Relaxed structures from a DFT study of N on As's site at the As core of the Lomer edge dislocation in GaAs (F-43m)

They can include metastable forms and reference structures, such as a clean host or a free molecule. Learned potentials proposed many of the starting structures, and made any amorphous part.

The defect in the dipole's cell (As279Ga280N), relaxed in r2SCAN:
560
Lattice="19.9079 -20.1493 -2.0116 19.9108 20.1493 1.9971 0 0 16.0337" pbc="T T T"
Ga 20.392 -6.709 -0.323
As 18.584 -10.668 -0.063
As 22.393 -10.73 -0.065
As 18.426 -5.124 -0.065
As 22.266 -5.116 -0.068
Ga 19.949 -17.998 -0.007
As 22.04 -16.558 -0.009
As 18.074 -16.504 -0.009
Ga 20.435 -12.227 -0.003
Ga 24.389 -12.227 -0.044
Ga 16.587 -12.081 -0.042
Ga 12.641 -11.97 -0.008
As 26.49 -10.872 -0.012
As 10.621 -10.672 -0.005
As 14.649 -10.666 -0.006
Ga 8.637 -6.675 -0.004
Ga 12.606 -6.677 -0.007
Ga 16.506 -6.56 -0.014
Ga 24.37 -6.463 -0.021
Ga 28.458 -6.38 -0.013
Ga 32.576 -6.378 -0.013
As 10.621 -5.365 -0.006
As 6.731 -5.223 -0.004
As 14.51 -5.227 -0.005
As 26.351 -4.978 -0.013
As 34.69 -4.976 -0.013
As 30.519 -4.857 -0.013
Ga 9.4 -1.233 -0.005
Ga 11.835 -1.239 -0.004
Ga 5.552 -0.818 -0.002
Ga 15.685 -0.839 -0.007
Ga 19.69 -0.755 -0.017
Ga 1.539 -0.739 -0.001
Ga 23.721 -0.711 -0.01
Ga 37.324 -0.695 -0.014
Ga 27.82 -0.622 -0.01
Ga 33.234 -0.618 -0.012
As 20.473 -7.903 1.895
As 19.554 -19.399 1.997
Ga 18.291 -15.083 1.993
Ga 22.254 -15.128 1.991
As 20.326 -13.66 1.993
As 24.323 -13.698 1.972
As 16.502 -13.477 1.971
Ga 18.543 -9.364 1.992
Ga 22.44 -9.372 1.988
Ga 26.489 -9.386 1.995
Ga 30.52 -9.401 1.993
Ga 10.616 -9.331 2.001
Ga 14.633 -9.325 2.001
As 8.607 -8.016 2.001
As 12.625 -8.016 2
As 16.587 -7.934 1.992
As 24.453 -7.93 1.986
As 28.507 -7.875 1.993
Ga 10.62 -4.03 1.998
Ga 6.848 -3.86 2
Ga 14.392 -3.869 1.999
Ga 18.201 -3.688 1.957
Ga 22.091 -3.663 1.959
Ga 26.213 -3.527 1.99
Ga 34.828 -3.519 1.991
Ga 30.521 -3.363 1.992
As 8.796 -2.511 1.999
As 12.446 -2.515 2
As 16.142 -2.251 1.979
As 5.122 -2.212 2.002
As 20.05 -2.167 1.984
As 24.026 -2.167 1.972
As 36.991 -2.115 1.99
As 28.217 -2.028 1.992
As 32.826 -2.021 1.991
Ga 8.177 1.917 2.001
Ga 13.054 1.903 1.998
Ga 4.048 2.104 2.002
Ga 17.18 2.091 1.995
Ga 21.19 2.136 1.994
Ga 25.127 2.196 1.996
Ga 35.926 2.213 1.989
Ga 28.796 2.68 1.994
Ga 32.265 2.69 1.992
As 10.614 3.106 2
As 6.232 3.477 2
As 14.993 3.464 1.998
As 19.097 3.578 1.997
As 23.066 3.628 1.996
As 26.769 3.924 1.995
As 34.289 3.944 1.99
As 30.527 4.28 1.993
Ga 8.585 7.724 1.998
Ga 12.626 7.719 1.999
Ga 16.708 7.864 1.998
Ga 20.703 7.896 1.997
Ga 24.599 8.004 1.996
Ga 28.514 8.17 1.993
As 10.605 9.245 2
As 14.625 9.264 1.999
As 18.687 9.334 1.998
As 22.611 9.393 1.996
As 26.506 9.469 1.995
Ga 24.647 13.587 1.994
Ga 16.763 13.681 1.998
Ga 20.774 13.674 1.997
As 18.823 15.122 1.997
As 22.787 15.112 1.996
Ga 19.949 -17.994 3.998
As 22.042 -16.554 3.996
As 18.073 -16.501 3.997
Ga 24.426 -12.275 3.997
Ga 20.44 -12.245 4.001
Ga 16.55 -12.133 3.999
Ga 12.632 -11.974 4.003
As 26.508 -10.88 3.997
As 22.45 -10.805 3.999
As 10.613 -10.674 4.004
As 14.639 -10.675 4.002
As 18.536 -10.747 4.001
Ga 8.632 -6.673 4.005
Ga 12.595 -6.675 4.004
Ga 16.495 -6.573 3.998
Ga 20.367 -6.488 3.951
Ga 24.38 -6.479 3.993
Ga 28.468 -6.379 3.997
Ga 32.582 -6.378 3.997
As 10.614 -5.36 4.005
As 6.728 -5.22 4.005
As 14.504 -5.229 4.003
As 18.359 -5.054 3.993
As 22.317 -5.045 3.992
As 26.355 -4.98 3.996
As 34.693 -4.974 3.996
As 30.524 -4.854 3.997
Ga 9.401 -1.233 4.003
Ga 11.836 -1.241 4.004
Ga 5.552 -0.818 4.006
Ga 15.697 -0.85 3.99
Ga 19.69 -0.763 3.995
Ga 1.54 -0.739 4.007
Ga 23.712 -0.736 3.985
Ga 37.323 -0.694 3.994
Ga 27.818 -0.625 3.996
Ga 33.234 -0.618 3.995
As 7.748 0.533 4.005
As 13.495 0.517 3.998
As 3.675 0.7 4.007
As 17.558 0.683 3.997
As 21.582 0.727 3.995
As 25.608 0.789 3.992
As 35.431 0.824 3.993
As 29.286 1.34 3.997
As 31.775 1.349 3.996
Ga 10.611 4.633 4.003
Ga 6.383 4.935 3.994
Ga 14.829 4.907 4.002
Ga 18.883 5.001 4.002
Ga 22.85 5.044 4.001
Ga 26.68 5.296 4.001
Ga 34.395 5.335 3.983
Ga 30.533 5.582 3.995
As 8.573 6.22 4.002
As 12.648 6.213 4.003
As 16.794 6.409 4.002
As 20.813 6.47 4.001
As 24.666 6.623 4
As 28.516 6.833 3.998
As 32.542 6.846 3.993
Ga 14.64 10.755 4.004
Ga 18.687 10.781 4.002
Ga 22.613 10.789 4
Ga 26.516 10.816 3.999
As 16.677 12.22 4.003
As 20.671 12.249 4.001
As 24.564 12.217 3.999
As 12.628 12.274 4.004
Ga 22.982 16.526 4
Ga 19.011 16.555 4.002
As 21.093 18.003 4.001
As 19.554 -19.394 6.006
Ga 18.292 -15.089 6.005
Ga 22.257 -15.136 6.004
As 20.328 -13.668 6.005
As 24.343 -13.729 6.003
As 16.48 -13.509 6.007
Ga 18.533 -9.356 6.006
Ga 22.449 -9.362 6.004
Ga 26.499 -9.393 6.002
Ga 30.524 -9.402 6.001
Ga 10.613 -9.332 6.008
Ga 14.626 -9.332 6.007
As 8.604 -8.016 6.009
As 12.622 -8.017 6.008
As 16.577 -7.934 6.007
As 20.469 -7.894 6.005
As 24.463 -7.931 6.003
As 28.511 -7.875 6.002
Ga 10.614 -4.027 6.009
Ga 6.846 -3.858 6.01
Ga 14.386 -3.871 6.008
Ga 18.167 -3.641 6.005
Ga 22.122 -3.616 6.004
Ga 26.219 -3.528 6.002
Ga 34.83 -3.517 6.001
Ga 30.524 -3.36 6.001
As 8.792 -2.505 6.009
As 12.442 -2.515 6.009
As 5.12 -2.209 6.011
As 16.118 -2.23 6.006
As 20.05 -2.161 6.005
As 24.051 -2.137 6.004
As 36.991 -2.112 6
As 28.22 -2.026 6.003
As 32.828 -2.019 6.001
Ga 8.177 1.921 6.006
Ga 13.063 1.896 6.006
Ga 4.05 2.106 6.01
Ga 17.18 2.085 6.005
Ga 21.19 2.127 6.004
Ga 25.121 2.178 6.003
Ga 35.924 2.216 5.997
Ga 28.797 2.678 6.001
Ga 32.268 2.696 5.995
As 10.616 3.105 6.007
As 6.23 3.484 6.002
As 14.995 3.462 6.006
As 19.097 3.572 6.005
As 23.066 3.621 6.004
As 26.763 3.911 6.002
As 34.292 3.953 5.99
As 30.525 4.281 5.999
Ga 8.596 7.722 6.008
Ga 12.632 7.717 6.008
Ga 16.71 7.863 6.006
Ga 20.702 7.896 6.005
Ga 24.596 8.003 6.003
Ga 28.51 8.168 6.002
As 10.615 9.243 6.008
As 14.63 9.264 6.007
As 18.688 9.334 6.006
As 22.61 9.393 6.004
As 26.502 9.468 6.003
Ga 24.645 13.588 6.004
Ga 16.765 13.681 6.007
Ga 20.774 13.675 6.006
As 18.823 15.124 6.006
As 22.786 15.114 6.005
Ga 19.949 -17.994 8.012
As 22.042 -16.554 8.012
As 18.073 -16.501 8.013
Ga 24.426 -12.275 8.01
Ga 20.44 -12.245 8.009
Ga 16.55 -12.133 8.014
Ga 12.632 -11.974 8.012
As 26.508 -10.88 8.008
As 22.45 -10.805 8.008
As 10.612 -10.675 8.012
As 14.639 -10.675 8.011
As 18.536 -10.747 8.011
Ga 8.632 -6.674 8.014
Ga 12.596 -6.675 8.011
Ga 16.496 -6.573 8.016
Ga 24.38 -6.479 8.012
Ga 28.468 -6.379 8.006
Ga 32.582 -6.378 8.005
As 10.614 -5.361 8.013
As 6.727 -5.221 8.014
As 14.504 -5.229 8.013
As 18.359 -5.054 8.017
As 22.317 -5.045 8.016
As 26.355 -4.98 8.008
As 34.693 -4.974 8.005
As 30.524 -4.854 8.005
Ga 9.399 -1.228 8.014
Ga 11.835 -1.239 8.014
Ga 5.551 -0.815 8.015
Ga 15.697 -0.849 8.022
Ga 19.69 -0.762 8.015
Ga 1.539 -0.735 8.016
Ga 23.713 -0.735 8.023
Ga 37.323 -0.69 8.003
Ga 27.821 -0.623 8.008
Ga 33.234 -0.614 8.005
As 7.745 0.541 8.015
As 13.495 0.518 8.015
As 3.675 0.704 8.017
As 17.558 0.683 8.013
As 21.583 0.727 8.014
As 25.609 0.79 8.016
As 35.43 0.829 8.003
As 29.292 1.343 8.007
As 31.783 1.358 8.005
Ga 10.614 4.632 8.012
Ga 6.398 4.917 8.014
Ga 14.831 4.906 8.011
Ga 18.884 5.001 8.009
Ga 22.849 5.044 8.007
Ga 26.678 5.294 8.003
Ga 34.378 5.314 8.004
Ga 30.528 5.58 8.005
As 8.579 6.216 8.013
As 12.651 6.211 8.012
As 16.795 6.408 8.01
As 20.813 6.47 8.008
As 24.664 6.622 8.006
As 28.512 6.831 8.004
As 32.537 6.841 8.004
Ga 14.642 10.755 8.012
Ga 18.688 10.781 8.01
Ga 22.612 10.788 8.008
Ga 26.514 10.815 8.007
As 16.678 12.22 8.011
As 20.671 12.249 8.009
As 24.564 12.217 8.007
As 12.63 12.274 8.012
Ga 22.981 16.528 8.01
Ga 19.011 16.557 8.011
As 21.093 18.006 8.01
Ga 20.367 -6.487 8.058
As 19.554 -19.399 10.014
Ga 18.292 -15.083 10.018
Ga 22.254 -15.127 10.018
As 20.326 -13.66 10.017
As 24.323 -13.697 10.036
As 16.502 -13.477 10.043
Ga 18.543 -9.364 10.019
Ga 22.44 -9.372 10.019
Ga 26.489 -9.386 10.01
Ga 30.52 -9.401 10.009
Ga 10.616 -9.332 10.016
Ga 14.633 -9.325 10.012
As 8.607 -8.017 10.018
As 12.625 -8.017 10.015
As 16.587 -7.934 10.022
As 24.453 -7.93 10.019
As 28.507 -7.875 10.011
Ga 10.619 -4.029 10.018
Ga 6.847 -3.859 10.018
Ga 14.391 -3.868 10.016
Ga 22.091 -3.662 10.048
Ga 26.213 -3.527 10.014
Ga 34.828 -3.517 10.009
Ga 30.521 -3.362 10.011
As 8.795 -2.508 10.017
As 12.446 -2.514 10.017
As 16.142 -2.25 10.032
As 5.121 -2.21 10.019
As 20.05 -2.167 10.026
As 24.027 -2.167 10.036
As 36.991 -2.113 10.007
As 28.217 -2.027 10.012
As 32.826 -2.02 10.009
Ga 8.175 1.922 10.023
Ga 13.053 1.904 10.016
Ga 4.05 2.107 10.023
Ga 17.18 2.091 10.016
Ga 21.19 2.136 10.015
Ga 25.128 2.197 10.013
Ga 35.924 2.216 10.009
Ga 28.798 2.681 10.01
Ga 32.27 2.696 10.015
As 10.614 3.108 10.018
As 6.23 3.485 10.027
As 14.993 3.464 10.016
As 19.097 3.578 10.014
As 23.067 3.629 10.013
As 26.77 3.924 10.01
As 34.293 3.954 10.019
As 30.527 4.283 10.011
Ga 8.596 7.721 10.018
Ga 12.632 7.718 10.016
Ga 16.71 7.863 10.015
Ga 20.702 7.896 10.013
Ga 24.597 8.002 10.01
Ga 28.509 8.166 10.009
As 10.615 9.243 10.017
As 14.63 9.264 10.016
As 18.689 9.334 10.014
As 22.61 9.392 10.012
As 26.502 9.468 10.011
Ga 24.645 13.587 10.012
Ga 16.765 13.681 10.016
Ga 20.774 13.674 10.014
As 18.823 15.124 10.014
As 22.786 15.114 10.013
As 20.473 -7.903 10.115
Ga 18.201 -3.687 10.052
Ga 19.949 -17.998 12.018
As 22.04 -16.557 12.018
As 18.075 -16.504 12.019
Ga 20.435 -12.228 12.013
Ga 12.641 -11.97 12.024
As 26.49 -10.872 12.016
As 10.622 -10.671 12.022
As 14.649 -10.666 12.02
Ga 8.637 -6.675 12.023
Ga 12.605 -6.677 12.022
Ga 16.506 -6.559 12.028
Ga 24.37 -6.463 12.026
Ga 28.458 -6.38 12.016
Ga 32.576 -6.378 12.014
As 10.621 -5.364 12.022
As 6.731 -5.223 12.022
As 14.509 -5.227 12.02
As 26.351 -4.977 12.017
As 34.69 -4.975 12.013
As 30.519 -4.856 12.015
Ga 9.4 -1.233 12.021
Ga 11.835 -1.239 12.021
Ga 5.551 -0.818 12.024
Ga 15.685 -0.838 12.019
Ga 19.69 -0.755 12.027
Ga 1.54 -0.738 12.025
Ga 23.721 -0.711 12.017
Ga 37.323 -0.694 12.012
Ga 27.82 -0.622 12.014
Ga 33.235 -0.617 12.013
As 7.748 0.534 12.024
As 13.488 0.523 12.019
As 3.675 0.7 12.025
As 17.555 0.687 12.019
As 21.583 0.735 12.019
As 25.618 0.806 12.015
As 35.431 0.825 12.012
As 29.287 1.343 12.014
As 31.776 1.35 12.014
Ga 10.611 4.635 12.023
Ga 6.383 4.936 12.035
Ga 14.828 4.908 12.02
Ga 18.883 5.004 12.018
Ga 22.851 5.048 12.017
Ga 26.682 5.3 12.015
Ga 34.396 5.336 12.026
Ga 30.533 5.583 12.016
As 8.572 6.221 12.025
As 12.647 6.214 12.021
As 16.793 6.41 12.019
As 20.813 6.472 12.018
As 24.667 6.625 12.016
As 28.518 6.835 12.016
As 32.542 6.846 12.016
Ga 14.64 10.755 12.02
Ga 18.687 10.781 12.019
Ga 22.613 10.788 12.016
Ga 26.516 10.815 12.015
As 16.677 12.219 12.02
As 20.671 12.249 12.018
As 24.565 12.217 12.016
As 12.628 12.274 12.021
Ga 22.982 16.527 12.017
Ga 19.011 16.557 12.019
As 21.093 18.005 12.017
Ga 24.389 -12.226 12.051
Ga 16.587 -12.081 12.056
As 18.584 -10.669 12.075
As 22.392 -10.73 12.072
As 18.426 -5.123 12.075
As 22.266 -5.116 12.076
Ga 20.393 -6.71 12.333
As 19.554 -19.4 14.022
Ga 18.299 -15.085 14.022
Ga 22.246 -15.131 14.021
As 20.326 -13.654 14.021
As 24.33 -13.721 14.02
As 16.489 -13.502 14.024
Ga 26.415 -9.392 14.019
Ga 30.49 -9.4 14.018
Ga 10.649 -9.326 14.026
Ga 14.704 -9.328 14.023
Ga 18.817 -9.13 14.022
Ga 22.131 -9.136 14.02
As 8.627 -8.019 14.026
As 12.676 -8.02 14.024
As 16.679 -7.925 14.023
N 20.454 -7.914 14.021
As 24.339 -7.92 14.019
As 28.456 -7.878 14.019
Ga 10.616 -4.029 14.025
Ga 6.846 -3.86 14.026
Ga 14.388 -3.867 14.024
Ga 18.158 -3.658 14.022
Ga 22.135 -3.61 14.02
Ga 26.22 -3.521 14.019
Ga 34.829 -3.519 14.017
Ga 30.524 -3.361 14.018
As 8.793 -2.509 14.025
As 12.442 -2.515 14.025
As 5.121 -2.212 14.028
As 16.119 -2.227 14.023
As 20.043 -2.168 14.022
As 24.055 -2.126 14.02
As 36.991 -2.115 14.015
As 28.222 -2.024 14.019
As 32.827 -2.021 14.017
Ga 8.178 1.918 14.027
Ga 13.054 1.904 14.024
Ga 4.048 2.105 14.03
Ga 17.178 2.092 14.022
Ga 21.19 2.14 14.021
Ga 25.127 2.196 14.021
Ga 35.926 2.213 14.017
Ga 28.796 2.68 14.019
Ga 32.266 2.691 14.018
As 10.614 3.107 14.026
As 6.232 3.477 14.029
As 14.992 3.465 14.024
As 19.096 3.579 14.022
As 23.067 3.631 14.022
As 26.769 3.924 14.019
As 34.289 3.945 14.019
As 30.527 4.28 14.019
Ga 8.585 7.725 14.029
Ga 12.626 7.719 14.026
Ga 16.707 7.864 14.024
Ga 20.703 7.897 14.022
Ga 24.599 8.005 14.021
Ga 28.515 8.172 14.021
As 10.604 9.245 14.026
As 14.625 9.265 14.024
As 18.687 9.335 14.023
As 22.612 9.393 14.021
As 26.506 9.47 14.02
Ga 24.647 13.587 14.02
Ga 16.763 13.681 14.024
Ga 20.774 13.674 14.022
As 18.823 15.123 14.022
As 22.787 15.113 14.021
As 7.748 0.534 16.031
As 13.488 0.523 16.028
As 3.675 0.698 16.033
As 17.555 0.687 16.025
As 21.582 0.735 16.023
As 25.618 0.805 16.026
As 35.431 0.823 16.019
As 29.287 1.343 16.023
As 31.776 1.35 16.022
Ga 10.612 4.633 16.03
Ga 6.391 4.923 16.031
Ga 14.829 4.908 16.028
Ga 18.883 5.004 16.026
Ga 22.85 5.048 16.026
Ga 26.68 5.299 16.024
Ga 34.382 5.321 16.021
Ga 30.53 5.581 16.023
As 8.574 6.218 16.03
As 12.647 6.213 16.029
As 16.793 6.41 16.028
As 20.813 6.472 16.026
As 24.666 6.625 16.025
As 28.516 6.834 16.024
As 32.539 6.842 16.022
Ga 14.629 10.755 16.029
Ga 18.685 10.781 16.027
Ga 22.616 10.789 16.025
Ga 26.528 10.817 16.024
As 16.671 12.219 16.028
As 20.672 12.248 16.026
As 24.572 12.215 16.024
As 12.609 12.273 16.029
Ga 22.982 16.526 16.026
Ga 19.011 16.555 16.027
As 21.093 18.003 16.026
